Relaxed structures from a DFT study of a free-standing (100) film of 6 cation layers cut from monoclinic (P21/c) ZrO2; with 1 × (O replaced by 2 Cl) on each face per 28 Å² cell

They can include metastable forms, forms that only their symmetry keeps from distorting, and reference structures, such as a clean host or a free molecule. Many lattices were held, and may come from another functional. Learned potentials proposed many of the starting structures, and made any amorphous part.

A film (4 Cl, 22 O and 12 Zr atoms), relaxed in r2SCAN+rVV10:
38
Lattice="5.2336 0 0 0 5.2913 0 0 0 30.1" pbc="T T F"
Cl 3.678 1.728 6.979
Cl 1.451 4.035 7.044
O 0.968 1.321 7.934
Zr 2.403 0.43 8.809
Zr 0.155 2.817 8.83
O 3.91 4.219 9.641
O 3.882 1.581 9.823
O 1.254 4.325 10.078
O 1.339 1.712 10.335
Zr 5.032 0.317 11.103
Zr 2.83 3.025 11.119
O 3.445 4.805 12.131
O 4.395 2.156 12.164
O 0.827 0.302 12.879
O 1.774 2.981 12.885
Zr 0.207 2.121 13.908
Zr 2.396 4.767 13.924
O 3.88 0.763 14.794
O 3.963 3.408 14.784
O 1.35 0.888 15.305
O 1.266 3.534 15.315
Zr 2.833 2.175 16.175
Zr 5.022 4.822 16.191
O 4.403 1.35 17.22
O 3.455 3.962 17.213
O 0.835 4.787 17.935
O 1.785 2.137 17.969
Zr 0.198 1.335 18.996
Zr 2.4 3.919 18.979
O 3.891 5.231 19.764
O 3.976 2.619 20.021
O 1.348 0.072 20.276
O 1.32 2.725 20.459
Zr 2.827 1.222 21.29
Zr 5.075 4.127 21.268
O 4.265 0.334 22.163
Cl 3.779 2.91 23.055
Cl 1.554 5.218 23.121

A film (4 Cl, 22 O and 12 Zr atoms), relaxed in r2SCAN+rVV10:
38
Lattice="5.2336 0 0 0 5.2913 0 0 0 30.6" pbc="T T F"
Cl 3.668 1.658 7.013
Cl 1.445 3.966 7.08
O 0.955 1.25 7.974
Zr 2.397 0.366 8.844
Zr 0.148 2.752 8.866
O 3.903 4.153 9.675
O 3.875 1.516 9.861
O 1.247 4.261 10.114
O 1.333 1.649 10.371
Zr 5.026 0.253 11.139
Zr 2.823 2.961 11.158
O 4.391 2.098 12.201
O 3.434 4.748 12.161
O 0.817 0.242 12.915
O 1.771 2.919 12.928
Zr 0.2 2.063 13.948
Zr 2.391 4.714 13.957
O 3.877 0.705 14.82
O 3.957 3.363 14.819
O 1.356 0.834 15.336
O 1.259 3.488 15.357
Zr 2.83 2.138 16.21
Zr 5.014 4.777 16.222
O 4.468 1.357 17.182
O 3.447 3.928 17.256
O 1.795 2.107 18.003
O 0.825 4.753 18.009
Zr 0.179 1.265 18.996
Zr 2.389 3.879 19.039
O 3.655 0.168 19.493
O 4.025 2.613 20.093
O 1.353 2.557 20.504
O 1.167 5.239 20.481
Zr 2.857 1.132 21.112
Zr 5.229 3.838 21.632
O 3.61 4.784 21.911
Cl 4.13 2.062 23.128
Cl 1.181 4.537 23.587
